Relaxed point defects in InF (Pbcm)

Each is one defect in a periodic cell, named by the atoms that it adds and removes. Nearby atoms may have rearranged, and its site needn't be the most stable one. Unless it was free, the lattice is the bulk crystal's, which may come from another functional.

One F vacancy (F31In32, charge +1), loosely relaxed in r2SCAN+rVV10:
63
Lattice="-5.9261 0 9.2827 5.9261 0 9.2827 -5.9261 10.9169 0" pbc="T T T"
In -1.36 2.8 1.163
F -2.323 2.158 3.491
F -3.626 4.878 3.51
In -1.379 5.446 3.501
F -2.294 7.61 3.497
In -4.542 8.154 3.467
F -3.654 10.325 3.499
In -7.309 10.897 3.453
In 1.385 0.023 5.833
F -2.295 0.582 5.789
In -1.371 2.763 5.824
F -3.644 3.311 5.821
In -4.553 5.545 5.767
F -2.289 6.041 5.812
In -7.293 8.226 5.774
In -1.379 8.227 5.823
F -3.633 8.779 5.836
In -4.557 2.661 7.974
F -2.291 2.118 8.09
F 3.603 2.159 8.124
In 1.386 2.726 8.138
F 2.304 4.879 8.093
In -7.3 5.443 8.106
F -8.223 7.61 8.115
F -2.287 7.584 8.123
In -4.531 8.131 8.109
F -9.577 10.322 8.1
F -3.645 10.323 8.137
In -7.326 10.841 8.085
In -1.385 10.89 8.147
F -3.617 4.792 8.213
In -1.399 5.394 8.171
In 1.369 0.029 10.443
F -2.271 0.577 10.448
F 3.6 0.612 10.447
In -1.184 2.646 10.432
F 2.304 3.364 10.441
In -4.631 5.563 10.439
F -8.23 6.073 10.45
F -2.342 6.058 10.447
In -1.379 8.223 10.446
In -7.324 8.261 10.446
F -9.57 8.803 10.44
F -3.638 8.784 10.439
In -4.526 0.088 10.452
In 1.384 5.544 10.451
F -3.618 4.794 12.67
In -1.397 5.395 12.717
F -3.644 10.321 12.745
F -2.301 2.117 12.801
In 1.39 2.719 12.753
F -2.289 7.582 12.769
In -4.534 8.124 12.777
In -7.336 10.842 12.803
In -4.559 2.662 12.923
F -3.628 8.783 15.046
In 1.375 0.03 15.061
F -2.292 0.584 15.109
In -1.376 2.764 15.052
F -3.646 3.312 15.068
In -4.555 5.542 15.124
F -2.289 6.043 15.084
In -4.552 8.148 17.435

One F vacancy (F31In32, charge -1), relaxed in r2SCAN+rVV10:
63
Lattice="-5.9261 0 9.2827 5.9261 0 9.2827 -5.9261 10.9169 0" pbc="T T T"
In -1.397 2.705 1.157
In -1.411 5.384 3.417
F -3.554 10.379 3.444
F -2.371 2.108 3.459
F -3.674 4.84 3.457
F -2.234 7.593 3.462
In -4.483 8.198 3.468
In -7.278 10.853 3.484
In -1.431 2.788 5.724
F -2.322 6.051 5.739
F -3.552 8.763 5.728
In 1.436 0.004 5.845
F -2.245 0.584 5.767
F -3.695 3.305 5.754
In -4.551 5.51 5.784
In -7.256 8.199 5.836
In -1.327 8.197 5.773
F -2.331 2.173 8.006
F -3.616 4.898 7.965
In -4.588 2.675 8.097
F 2.247 4.836 8.142
In -1.374 5.437 8.064
F -2.263 7.616 8.098
F -3.59 10.286 8.114
In -1.35 10.86 8.114
In -1.323 0.069 8.187
F 3.55 2.11 8.154
In 1.285 2.682 8.231
In -7.346 5.378 8.191
F -8.162 7.59 8.152
In -4.51 8.085 8.234
F -9.484 10.378 8.16
In 1.388 0.021 10.446
F 3.643 0.54 10.448
F -2.251 0.691 10.447
In -1.909 3.086 10.443
F 2.3 3.299 10.444
In -4.555 5.174 10.446
In 1.29 5.482 10.444
F -8.284 6.059 10.45
F -2.365 6.117 10.446
In -7.217 8.196 10.44
In -1.322 8.183 10.446
F -9.484 8.835 10.44
F -3.572 8.776 10.443
In -4.492 0.076 10.45
In -1.322 0.076 12.699
In 1.292 2.68 12.673
In -4.514 8.083 12.661
In -4.592 2.686 12.775
In -1.378 5.432 12.822
F -2.265 7.616 12.795
F -3.595 10.286 12.771
F -2.339 2.171 12.881
F -3.613 4.906 12.925
In -4.497 10.908 15.049
F -2.243 0.592 15.131
F -3.704 3.299 15.121
In -4.56 5.502 15.106
In -1.443 2.8 15.161
F -2.326 6.053 15.155
F -3.553 8.755 15.155
In -4.487 8.194 17.423

One F vacancy (F31In32, atomic moments summing to 0.4 μB), relaxed in r2SCAN+rVV10:
63
Lattice="-5.9261 0 9.2827 5.9261 0 9.2827 -5.9261 10.9169 0" pbc="T T T"
In -1.397 2.734 1.159
In -1.376 5.43 3.433
F -2.364 2.126 3.464
F -3.623 4.864 3.462
F -2.26 7.615 3.467
In -4.516 8.181 3.484
F -3.613 10.363 3.458
In -7.317 10.866 3.46
F -2.279 0.585 5.765
In -1.43 2.778 5.754
F -3.695 3.302 5.753
In -4.527 5.54 5.77
F -2.279 6.065 5.756
In -7.279 8.241 5.827
In -1.353 8.241 5.771
F -3.592 8.781 5.755
In 1.4 0.012 5.867
F -2.33 2.152 8.021
In -4.593 2.676 7.993
F -3.594 4.876 7.985
In -1.363 0.017 8.138
F 3.558 2.127 8.144
F 2.301 4.864 8.132
In -1.355 5.434 8.066
F -8.189 7.613 8.143
F -2.266 7.605 8.099
F -3.634 10.281 8.112
F -9.541 10.363 8.131
In -1.39 10.865 8.14
In 1.312 2.716 8.214
In -7.301 5.426 8.171
In -4.516 8.071 8.226
In 1.359 0.024 10.447
In -4.54 0.093 10.447
F 3.612 0.566 10.445
F -2.284 0.661 10.444
In -1.79 2.981 10.437
F 2.289 3.337 10.44
F -8.218 6.086 10.446
F -2.333 6.114 10.45
In -1.348 8.205 10.444
In -7.278 8.265 10.443
F -9.532 8.838 10.436
F -3.601 8.762 10.44
In -4.481 5.127 10.451
In 1.372 5.54 10.453
In -1.362 0.024 12.744
In 1.321 2.715 12.687
In -4.517 8.069 12.672
In -1.367 5.431 12.81
F -2.266 7.606 12.796
F -3.636 10.283 12.764
F -2.338 2.149 12.863
In -4.595 2.678 12.893
F -3.598 4.879 12.895
In 1.395 0.008 15.031
F -2.277 0.589 15.129
In -1.436 2.786 15.125
F -3.701 3.299 15.124
In -4.531 5.536 15.115
F -2.281 6.066 15.139
F -3.593 8.776 15.115
In -4.52 8.18 17.413

One F vacancy (F31In32, charge +1), relaxed in HSE06:
63
Lattice="-5.9261 0 9.2827 5.9261 0 9.2827 -5.9261 10.9169 0" pbc="T T T"
In -1.353 2.797 1.158
F -2.325 2.158 3.491
F -3.627 4.886 3.514
In -1.374 5.444 3.503
F -2.299 7.608 3.499
In -4.557 8.166 3.464
F -3.649 10.334 3.496
In -7.305 10.899 3.454
In 1.375 0.027 5.835
F -2.292 0.569 5.791
In -1.37 2.748 5.83
F -3.652 3.307 5.835
In -4.558 5.548 5.763
F -2.29 6.031 5.811
In -7.293 8.214 5.769
In -1.367 8.214 5.833
F -3.63 8.786 5.838
In -4.568 2.677 7.987
F -2.292 2.115 8.1
F 3.602 2.16 8.125
In 1.394 2.727 8.137
F 2.299 4.887 8.086
In -7.3 5.444 8.099
F -8.226 7.607 8.118
F -2.292 7.58 8.125
In -4.542 8.144 8.111
F -9.576 10.333 8.099
F -3.646 10.334 8.135
In -7.318 10.833 8.078
In -1.38 10.9 8.146
F -3.61 4.793 8.23
In -1.391 5.394 8.169
In 1.367 0.024 10.446
In -4.542 0.098 10.449
F -2.278 0.582 10.449
F 3.601 0.6 10.449
In -1.159 2.638 10.435
F 2.302 3.365 10.441
In -4.641 5.557 10.445
F -2.335 6.045 10.447
In -7.312 8.249 10.443
In -1.375 8.223 10.443
F -9.567 8.809 10.44
F -3.64 8.787 10.439
In 1.385 5.543 10.451
F -8.231 6.063 10.451
F -3.612 4.793 12.653
In -1.395 5.387 12.714
F -3.646 10.334 12.743
F -2.298 2.113 12.804
In 1.389 2.724 12.756
F -2.292 7.578 12.769
In -4.545 8.143 12.781
In -7.317 10.84 12.803
In -4.569 2.678 12.901
F -3.652 3.309 15.049
F -3.63 8.785 15.04
In 1.373 0.024 15.061
F -2.291 0.57 15.108
In -1.37 2.748 15.054
In -4.559 5.553 15.13
F -2.289 6.032 15.085
In -4.558 8.165 17.435

One F vacancy (F31In32, atomic moments summing to 0.4 μB), relaxed in HSE06:
63
Lattice="-5.9261 0 9.2827 5.9261 0 9.2827 -5.9261 10.9169 0" pbc="T T T"
In -1.392 2.728 1.156
In -1.365 5.422 3.429
F -2.375 2.124 3.462
F -3.623 4.874 3.468
F -2.26 7.609 3.466
In -4.528 8.192 3.49
F -3.617 10.37 3.451
In -7.309 10.863 3.463
F -3.582 8.79 5.748
F -2.276 0.576 5.763
In -1.43 2.766 5.756
F -3.699 3.301 5.767
In -4.531 5.543 5.787
F -2.276 6.056 5.756
In -7.267 8.236 5.831
In -1.341 8.239 5.766
In 1.394 0.009 5.875
F -2.334 2.149 8.03
In -4.609 2.674 8.007
F -3.59 4.888 7.995
In -1.363 0.01 8.143
F 3.547 2.125 8.146
F 2.302 4.872 8.126
In -1.349 5.446 8.058
F -8.188 7.606 8.145
F -2.266 7.606 8.1
F -3.631 10.292 8.11
F -9.545 10.37 8.135
In -1.382 10.866 8.135
In 1.303 2.726 8.216
In -7.292 5.419 8.172
In -4.521 8.071 8.227
In 1.351 0.021 10.448
In -4.543 0.09 10.448
F 3.609 0.56 10.447
F -2.288 0.68 10.445
In -1.737 2.984 10.437
F 2.29 3.338 10.439
In -4.516 5.148 10.447
F -8.22 6.076 10.448
In -1.331 8.183 10.441
In -7.276 8.264 10.44
F -9.534 8.837 10.434
F -3.595 8.757 10.438
In 1.362 5.545 10.452
F -2.337 6.102 10.454
In -1.363 0.014 12.737
In 1.308 2.725 12.686
In -4.521 8.072 12.67
In -1.351 5.444 12.819
F -2.265 7.607 12.798
F -3.635 10.294 12.763
F -2.337 2.146 12.859
In -4.612 2.668 12.88
F -3.592 4.893 12.883
In 1.391 0.003 15.023
F -2.274 0.579 15.13
In -1.435 2.773 15.127
F -3.704 3.298 15.105
In -4.534 5.538 15.107
F -2.279 6.055 15.14
F -3.582 8.784 15.12
In -4.53 8.189 17.409

One F vacancy (F31In32, charge -1), relaxed in HSE06:
63
Lattice="-5.9261 0 9.2827 5.9261 0 9.2827 -5.9261 10.9169 0" pbc="T T T"
In -1.394 2.687 1.157
In -1.402 5.383 3.411
F -3.557 10.389 3.432
F -2.385 2.115 3.457
F -3.673 4.853 3.456
F -2.23 7.588 3.462
In -4.498 8.202 3.484
In -7.27 10.857 3.484
In -1.424 2.772 5.722
F -2.322 6.037 5.742
F -3.536 8.774 5.712
F -2.248 0.575 5.761
F -3.692 3.308 5.759
In -4.563 5.499 5.809
In -7.239 8.194 5.843
In -1.311 8.195 5.761
In 1.419 -0.001 5.864
F -2.339 2.166 8.018
F -3.606 4.915 7.973
In -1.354 5.45 8.044
In -4.612 2.663 8.13
F 2.251 4.85 8.142
F -2.268 7.615 8.097
F -3.585 10.299 8.111
In -1.341 10.864 8.116
In -1.32 0.064 8.19
F 3.537 2.116 8.159
In 1.263 2.697 8.233
In -7.33 5.378 8.191
F -8.157 7.586 8.155
In -4.521 8.089 8.24
F -9.487 10.39 8.167
In 1.377 0.014 10.446
F 3.634 0.538 10.45
F -2.258 0.69 10.448
In -1.841 3.093 10.443
F 2.305 3.297 10.442
In -4.591 5.207 10.443
In 1.275 5.494 10.45
F -8.289 6.047 10.45
In -7.213 8.191 10.439
In -1.297 8.158 10.445
F -9.485 8.834 10.439
F -3.559 8.769 10.442
In -4.508 0.051 10.45
F -2.366 6.105 10.45
In -1.317 0.069 12.694
In -4.614 2.668 12.743
In 1.271 2.699 12.674
In -4.521 8.087 12.653
In -1.357 5.453 12.841
F -2.268 7.617 12.799
F -3.591 10.299 12.771
F -2.339 2.164 12.877
F -3.605 4.925 12.914
In -4.511 10.903 15.029
F -2.246 0.582 15.14
F -3.699 3.304 15.116
In -4.567 5.492 15.083
In -1.435 2.787 15.16
F -2.323 6.039 15.157
F -3.535 8.765 15.168
In -4.499 8.201 17.41

One In vacancy (F32In31, charge -1), relaxed in r2SCAN+rVV10:
63
Lattice="-5.9261 0 9.2827 5.9261 0 9.2827 -5.9261 10.9169 0" pbc="T T T"
In -1.392 2.834 1.151
In -4.561 8.298 3.265
F -2.307 2.157 3.449
In -7.273 10.896 3.444
F -3.656 4.863 3.476
In -1.407 5.426 3.5
F -2.313 7.602 3.49
F -3.605 10.353 3.593
F -2.281 0.591 5.708
In 1.404 0.034 5.77
In -1.381 2.732 5.789
F -3.621 3.308 5.789
In -4.548 5.495 5.795
F -2.304 6.047 5.802
In -7.327 8.266 5.808
In -1.402 8.263 5.779
F -3.645 8.783 5.879
F -9.523 10.354 7.993
F -2.257 2.133 8.098
In 1.37 2.671 8.1
F -3.647 4.812 8.133
F 2.271 4.865 8.113
In -7.333 5.427 8.087
In -1.404 5.409 8.106
F -8.24 7.602 8.118
F -2.313 7.577 8.133
In -4.555 8.151 8.088
In -1.346 10.895 8.137
F 3.619 2.156 8.159
In -4.512 2.585 8.191
F -3.59 10.313 8.174
In -7.334 10.854 8.297
In 1.437 0.035 10.441
F 3.69 0.618 10.445
F -2.091 0.708 10.441
In -1.335 2.85 10.431
F -3.619 3.253 10.437
F 2.289 3.327 10.436
In -4.565 5.458 10.439
In 1.36 5.484 10.442
F -8.235 6.029 10.445
F -2.33 6.03 10.443
In -7.287 8.193 10.438
In -1.417 8.215 10.435
F -9.505 8.66 10.439
F -3.663 8.755 10.436
In -7.339 10.854 12.575
In -4.513 2.583 12.691
F -3.646 4.813 12.738
F -3.588 10.311 12.703
F -2.259 2.132 12.787
In 1.37 2.669 12.782
In -1.402 5.412 12.763
F -2.315 7.577 12.756
In -4.558 8.151 12.792
F -3.644 8.783 14.994
In 1.409 0.036 15.111
In -1.382 2.734 15.073
F -3.622 3.311 15.085
In -4.548 5.497 15.09
F -2.302 6.048 15.088
F -2.287 0.595 15.178
In -4.563 8.302 17.615

One In vacancy (F32In31, charge -1), relaxed in HSE06:
63
Lattice="-5.9261 0 9.2827 5.9261 0 9.2827 -5.9261 10.9169 0" pbc="T T T"
In -1.402 2.849 1.15
In -4.572 8.307 3.264
F -2.308 2.153 3.447
In -7.267 10.89 3.448
F -3.658 4.873 3.475
In -1.404 5.43 3.514
F -2.314 7.603 3.495
F -3.605 10.371 3.579
F -2.291 0.584 5.702
In 1.388 0.034 5.766
In -1.363 2.719 5.792
F -3.606 3.31 5.776
In -4.559 5.486 5.793
F -2.311 6.041 5.806
In -7.31 8.268 5.804
In -1.388 8.266 5.778
F -3.632 8.801 5.887
F -9.533 10.373 8.013
F -2.262 2.122 8.097
In 1.37 2.674 8.087
F -3.645 4.82 8.133
F 2.269 4.876 8.114
In -7.328 5.432 8.074
In -1.398 5.407 8.093
F -8.239 7.602 8.114
F -2.322 7.565 8.136
In -4.563 8.155 8.077
In -1.341 10.89 8.134
F 3.618 2.152 8.164
In -4.521 2.593 8.194
F -3.588 10.32 8.18
In -7.328 10.85 8.283
In 1.441 0.04 10.439
F 3.711 0.607 10.446
F -2.034 0.702 10.44
In -1.33 2.853 10.432
F -3.624 3.244 10.435
F 2.286 3.341 10.434
In -4.581 5.466 10.441
In 1.341 5.49 10.444
F -8.244 6.019 10.447
F -2.34 6.012 10.445
In -7.274 8.166 10.436
In -1.428 8.192 10.433
F -9.494 8.662 10.44
F -3.664 8.762 10.434
In -7.328 10.848 12.586
In -4.525 2.594 12.686
F -3.644 4.821 12.737
F -3.587 10.319 12.691
F -2.266 2.12 12.792
In 1.37 2.674 12.793
In -1.396 5.406 12.772
F -2.324 7.563 12.755
In -4.564 8.157 12.804
F -3.631 8.802 14.985
In 1.391 0.037 15.114
In -1.363 2.723 15.071
F -3.607 3.314 15.095
In -4.559 5.489 15.091
F -2.309 6.043 15.087
F -2.294 0.589 15.186
In -4.572 8.306 17.618

One In vacancy (F32In31, atomic moments summing to 0.9 μB), relaxed in HSE06:
63
Lattice="-5.9261 0 9.2827 5.9261 0 9.2827 -5.9261 10.9169 0" pbc="T T T"
In -1.381 2.789 1.142
In -4.561 8.279 3.258
F -2.318 2.141 3.443
F -3.642 4.855 3.482
In -1.399 5.385 3.504
F -2.295 7.551 3.48
In -7.278 10.881 3.481
F -3.61 10.335 3.582
F -2.294 0.604 5.717
In -1.376 8.252 5.744
In 1.397 0.018 5.755
In -1.387 2.733 5.823
F -3.626 3.329 5.779
In -4.556 5.499 5.782
F -2.32 6.042 5.804
In -7.301 8.25 5.828
F -3.614 8.793 5.893
F -9.54 10.333 8.004
F -2.278 2.109 8.108
In 1.378 2.664 8.096
F -3.619 4.827 8.12
F 2.284 4.855 8.102
In -7.326 5.387 8.072
In -1.394 5.422 8.107
F -8.222 7.549 8.12
F -2.293 7.563 8.143
In -4.536 8.15 8.081
In -1.354 10.879 8.092
F 3.608 2.14 8.163
In -4.539 2.614 8.171
F -3.599 10.311 8.172
In -7.346 10.835 8.302
In 1.455 0.041 10.435
F 3.716 0.603 10.444
F -2.036 0.734 10.438
In -1.348 2.862 10.418
F -3.615 3.269 10.432
F 2.319 3.335 10.434
In -4.566 5.477 10.436
In 1.368 5.482 10.437
F -8.219 6.001 10.442
F -2.325 6.049 10.441
In -7.27 8.141 10.433
In -1.394 8.227 10.429
F -9.473 8.63 10.436
F -3.618 8.779 10.433
In -7.344 10.84 12.559
In -4.535 2.61 12.696
F -3.619 4.826 12.742
In -1.395 5.418 12.742
F -2.293 7.561 12.74
F -3.598 10.309 12.693
F -2.279 2.105 12.778
In 1.375 2.661 12.776
In -4.536 8.149 12.789
In -1.39 2.737 15.029
F -3.614 8.795 14.971
In 1.396 0.019 15.117
F -3.628 3.33 15.089
In -4.554 5.497 15.091
F -2.32 6.041 15.078
F -2.296 0.608 15.169
In -4.561 8.276 17.613

One interstitial F atom (F33In32, charge -1), relaxed in r2SCAN+rVV10:
65
Lattice="-5.9261 0 9.2827 5.9261 0 9.2827 -5.9261 10.9169 0" pbc="T T T"
In -1.34 2.809 1.178
F -3.603 10.285 3.447
In -1.315 0.011 3.458
F -2.262 2.158 3.53
F -3.802 4.897 3.511
In -1.409 5.31 3.528
F -2.322 7.551 3.472
In -4.575 8.12 3.477
In -1.415 8.329 5.745
In 1.39 0.049 5.768
F -2.296 0.599 5.835
In -1.356 2.783 5.822
F -3.605 3.353 5.827
In -4.574 5.519 5.811
F -2.32 6.09 5.816
In -7.385 8.22 5.754
F -3.8 8.739 5.76
F -3.611 10.368 7.995
F 3.661 2.084 8.106
In 1.413 2.611 8.139
In -4.541 2.69 8.148
In -1.414 5.418 8.108
F -8.254 7.58 8.089
F -2.305 7.577 8.148
In -4.531 8.185 8.136
F -9.55 10.273 8.081
In -1.34 10.825 8.089
In -7.303 10.866 8.099
F -2.302 2.136 8.152
F -3.673 4.88 8.168
In -7.232 5.435 8.156
F 2.459 4.703 8.303
F -3.47 8.934 10.258
In -4.535 0.031 10.424
In 1.419 0.111 10.43
F -2.299 0.59 10.421
In 1.395 5.457 10.429
F -8.229 6.064 10.418
In -1.307 8.212 10.398
F -9.601 8.757 10.387
F 3.668 0.635 10.464
In -1.374 2.777 10.457
F -3.627 3.364 10.469
In -4.567 5.534 10.515
F -2.327 6.065 10.479
In -7.345 8.224 10.458
F 2.312 3.265 10.559
In -4.594 8.315 12.535
F -2.299 2.132 12.738
In -7.282 10.868 12.737
In -4.545 2.679 12.795
In 1.383 2.671 12.798
F -3.707 4.878 12.817
In -1.455 5.426 12.81
F -2.335 7.6 12.77
F -3.539 10.55 12.771
F -5.87 6.818 13.924
F -2.259 0.574 15.04
F -3.711 8.762 15.014
In 1.386 0.047 15.063
In -1.317 2.725 15.101
F -3.543 3.106 15.068
F -2.334 6.046 15.081
In -4.592 5.338 15.332
In -4.566 8.108 17.342

One interstitial F atom (F33In32, charge +1), loosely relaxed in r2SCAN+rVV10:
65
Lattice="-5.9261 0 9.2827 5.9261 0 9.2827 -5.9261 10.9169 0" pbc="T T T"
In -1.408 2.797 1.144
In -4.553 7.978 2.557
In -1.405 5.498 3.401
F -3.983 9.915 3.426
In -1.521 0.046 3.501
F -2.636 7.522 3.484
F -2.299 2.235 3.577
F -3.622 4.932 3.663
F -5.454 7.398 4.344
In -4.648 10.749 5.628
In -1.38 8.265 5.678
In -7.259 8.362 5.726
F -2.365 0.67 5.824
In -1.384 2.856 5.8
In -4.471 5.623 5.82
F -3.595 3.313 5.914
F 3.502 0.488 5.98
F -2.219 6.147 6.105
F -3.549 8.77 6.092
In -7.159 5.371 7.942
In 1.394 2.578 8.001
In -4.497 2.822 8.05
F -9.629 10.398 8.023
In -7.322 10.896 7.98
F -8.199 7.548 8.141
In -4.435 8.081 8.133
In -1.539 10.787 8.144
F -2.277 2.147 8.177
F 3.648 2.074 8.213
F 2.376 4.827 8.238
In -1.224 5.537 8.227
F -3.751 10.299 8.345
F -3.366 4.846 8.386
F -2.169 7.664 8.506
In -7.062 8.221 10.127
In -4.645 0.227 10.17
In 1.562 5.528 10.203
F -9.355 8.936 10.252
In -1.367 2.727 10.421
In 1.287 0.076 10.491
F -2.388 0.602 10.495
In -4.446 5.475 10.488
F -8.088 6.027 10.456
F 3.486 0.683 10.567
F -3.615 3.292 10.63
F 2.225 3.472 10.57
F -2.151 6.101 10.633
F -3.492 8.817 10.638
In -1.405 8.225 10.658
In -7.502 10.666 12.58
In -4.57 2.642 12.78
In 1.359 2.8 12.825
F -2.253 7.629 12.837
In -4.547 8.141 12.793
F -2.357 1.946 12.897
F -3.64 4.839 12.89
In -1.338 5.289 12.881
F -3.759 10.37 12.867
In 1.282 0.104 15.049
In -1.394 2.582 15.046
In -4.507 5.502 15.033
F -2.188 6.079 15.084
F -3.733 8.79 15.089
F -3.645 3.3 15.177
In -4.523 8.157 17.233

One interstitial F atom (F33In32, charge +1), relaxed in HSE06:
65
Lattice="-5.9261 0 9.2827 5.9261 0 9.2827 -5.9261 10.9169 0" pbc="T T T"
In -1.388 2.796 1.113
In -4.568 7.985 2.55
In -1.37 5.51 3.399
F -4.042 9.905 3.419
In -1.498 0.066 3.482
F -2.649 7.523 3.45
F -2.313 2.248 3.594
F -3.587 4.92 3.687
F -5.459 7.387 4.332
In -4.655 10.741 5.596
In -7.261 8.347 5.712
In -1.364 8.255 5.661
F -2.372 0.666 5.845
In -1.372 2.847 5.781
In -4.484 5.603 5.786
F -3.579 3.303 5.941
F 3.509 0.487 5.983
F -2.225 6.146 6.11
F -3.521 8.779 6.099
In -7.155 5.379 7.914
In 1.367 2.582 7.986
In -4.509 2.829 8.038
In -7.322 10.902 7.978
In -4.426 8.097 8.113
F -9.63 10.399 8.052
In -1.516 10.798 8.117
F -2.29 2.145 8.203
F 3.629 2.082 8.227
In -1.22 5.54 8.21
F -8.206 7.555 8.156
F 2.368 4.852 8.262
F -3.368 4.862 8.383
F -3.734 10.305 8.352
F -2.148 7.673 8.522
In -7.064 8.206 10.125
In -4.657 0.216 10.185
In 1.589 5.52 10.205
F -9.336 8.915 10.271
In -1.357 2.717 10.4
In 1.281 0.075 10.47
F -2.398 0.596 10.521
In -4.466 5.472 10.468
F -8.071 5.986 10.468
F 3.47 0.695 10.582
F -3.6 3.312 10.643
F 2.207 3.474 10.583
F -3.451 8.821 10.649
F -2.153 6.103 10.651
In -1.387 8.192 10.662
In -7.463 10.684 12.553
In -4.576 2.642 12.762
In 1.344 2.805 12.805
F -2.27 7.64 12.847
In -4.551 8.161 12.775
F -2.364 1.948 12.917
F -3.646 4.843 12.907
In -1.345 5.262 12.876
F -3.751 10.385 12.881
In 1.274 0.095 15.049
In -1.39 2.578 15.043
In -4.54 5.497 15.029
F -2.206 6.06 15.092
F -3.746 8.79 15.107
F -3.645 3.309 15.203
In -4.538 8.174 17.246

One interstitial F atom (F33In32, charge -1), relaxed in HSE06:
65
Lattice="-5.9261 0 9.2827 5.9261 0 9.2827 -5.9261 10.9169 0" pbc="T T T"
In -1.333 2.801 1.185
F -3.604 10.298 3.447
In -1.313 0.01 3.454
F -2.258 2.159 3.537
F -3.808 4.906 3.509
In -1.403 5.315 3.538
F -2.325 7.556 3.465
In -4.584 8.127 3.482
In -1.402 8.317 5.733
In 1.379 0.049 5.776
F -2.295 0.586 5.84
In -1.348 2.77 5.823
F -3.601 3.355 5.825
In -4.58 5.522 5.805
F -2.319 6.077 5.825
In -7.376 8.212 5.751
F -3.809 8.745 5.758
F -3.61 10.373 7.992
F 3.663 2.086 8.11
In 1.409 2.615 8.134
In -4.553 2.7 8.148
In -1.417 5.419 8.12
F -8.264 7.574 8.086
F -2.311 7.575 8.149
In -4.55 8.189 8.139
F -9.55 10.282 8.079
In -1.332 10.831 8.08
In -7.289 10.864 8.097
F -2.306 2.135 8.155
F -3.677 4.89 8.163
In -7.217 5.438 8.162
F 2.465 4.71 8.297
F -3.466 8.927 10.263
In -4.549 0.032 10.426
In 1.413 0.108 10.438
F -2.302 0.58 10.422
In 1.38 5.454 10.429
F -8.235 6.057 10.422
In -7.344 8.217 10.444
In -1.294 8.205 10.398
F -9.603 8.764 10.387
F 3.668 0.627 10.464
In -1.363 2.772 10.459
F -3.625 3.366 10.469
In -4.57 5.528 10.506
F -2.331 6.06 10.484
F 2.313 3.267 10.562
In -4.597 8.329 12.55
F -2.3 2.134 12.734
In -7.274 10.874 12.735
In -4.555 2.691 12.804
In 1.375 2.683 12.793
F -3.703 4.885 12.801
In -1.445 5.428 12.81
F -2.331 7.6 12.775
F -3.535 10.56 12.77
F -5.858 6.815 13.917
F -2.255 0.563 15.037
F -3.707 8.769 15.027
In 1.376 0.045 15.054
In -1.313 2.718 15.104
F -3.535 3.101 15.067
F -2.326 6.032 15.081
In -4.595 5.323 15.314
In -4.575 8.122 17.351

One interstitial In atom (F32In33, charge +1), loosely relaxed in r2SCAN+rVV10:
65
Lattice="-5.9261 0 9.2827 5.9261 0 9.2827 -5.9261 10.9169 0" pbc="T T T"
In -1.403 2.838 1.131
In -5.114 8.944 2.775
F -2.292 2.218 3.349
F -3.54 4.97 3.352
In -1.447 0.097 3.536
F -2.252 7.48 3.525
In -1.226 5.329 3.561
F -3.494 10.47 3.655
In -4.304 6.825 4.64
F -3.484 3.196 5.623
In -1.226 8.323 5.72
F -2.277 0.599 5.756
F -2.242 6.172 5.766
In -7.339 8.261 5.813
In -4.522 10.844 5.785
In -1.315 2.756 5.91
F -3.537 8.677 5.923
In -5.105 4.713 6.506
In -1.347 5.434 7.898
F -8.269 7.66 7.995
F -2.263 2.141 8.117
F 3.712 2.122 8.127
In 1.429 2.651 8.113
F 2.293 4.892 8.086
F -9.506 10.327 8.079
In -7.19 10.839 8.126
F -2.33 7.564 8.231
In -4.593 8.131 8.165
F -3.611 10.287 8.199
In -1.408 10.808 8.155
F -3.502 4.925 8.274
In -7.416 5.579 8.263
In -4.496 2.605 8.43
In -4.493 0.129 10.137
F -8.256 6.088 10.337
In -1.494 8.064 10.304
F -9.429 8.734 10.283
In -1.265 2.817 10.435
F 2.314 3.353 10.363
In 1.332 5.509 10.407
In 1.428 0.067 10.457
F -2.263 0.596 10.451
F 3.713 0.609 10.452
F -3.575 3.32 10.479
In -4.575 5.5 10.497
F -3.636 8.742 10.474
F -2.345 5.991 10.579
In -7.274 8.217 10.663
In -4.546 2.597 12.748
In -7.247 10.894 12.658
F -2.273 2.135 12.811
In 1.401 2.8 12.792
F -3.636 4.817 12.791
In -1.407 5.392 12.757
F -2.261 7.604 12.802
In -4.486 8.179 12.8
F -3.635 10.383 12.76
In -1.448 2.631 15.035
In 1.375 0.128 15.11
F -3.64 3.255 15.079
In -4.477 5.466 15.053
F -2.256 6.046 15.055
F -3.641 8.828 15.053
F -2.293 0.512 15.224
In -4.575 8.14 17.361

One interstitial In atom (F32In33, charge -1), loosely relaxed in r2SCAN+rVV10:
65
Lattice="-5.9261 0 9.2827 5.9261 0 9.2827 -5.9261 10.9169 0" pbc="T T T"
In -1.381 2.698 1.049
In -4.703 8.1 2.925
F -2.42 7.638 3.289
F -3.777 10.402 3.258
F -3.607 4.848 3.437
In -7.432 10.844 3.413
F -2.249 2.125 3.542
In -1.425 5.415 3.605
In 0.955 0.141 5.578
In -0.706 7.919 5.643
In -1.185 2.656 5.735
F -2.422 0.498 5.815
F -3.397 3.154 5.798
In -4.762 5.282 5.826
F -2.371 5.898 5.81
In -7.499 8.11 5.83
In -4.57 8.197 5.787
F -2.428 9.199 6.11
In -1.621 10.673 7.774
In -1.409 5.46 7.943
In 1.4 2.625 7.992
In -4.489 2.691 7.952
F -2.252 2.143 8.104
F 3.626 2.149 8.144
F 2.266 4.843 8.142
F -8.322 7.583 8.066
F -9.638 10.335 8.073
In -7.388 10.863 8.079
F -3.597 4.863 8.176
In -7.346 5.406 8.173
F -2.432 7.559 8.416
F -3.781 10.385 8.379
In -4.685 8.165 8.641
In -4.604 0.229 10.331
F -2.365 0.617 10.323
F -8.227 6.04 10.347
In -1.355 8.239 10.332
F -9.513 8.842 10.286
In -1.371 2.734 10.443
F -3.623 3.294 10.439
F 2.306 3.256 10.444
In -4.488 5.422 10.437
In 1.386 5.356 10.406
In 1.274 0.27 10.491
F 3.51 0.637 10.594
F -2.258 6.066 10.609
In -7.306 8.186 10.556
F -3.586 8.851 10.58
In -4.535 8.127 12.64
F -2.291 2.152 12.662
F -3.599 4.859 12.74
In -1.351 5.415 12.721
In -4.516 2.695 12.797
F -3.723 10.319 12.828
In 1.425 2.694 12.921
F -2.335 7.609 12.865
In -7.513 10.824 12.963
F -2.613 0.778 15.016
In -1.262 2.722 15.131
F -3.519 3.341 15.085
In -4.592 5.365 15.057
F -2.405 5.98 15.106
F -3.675 8.727 15.106
In -4.673 10.91 15.074
In -4.601 8.166 17.451
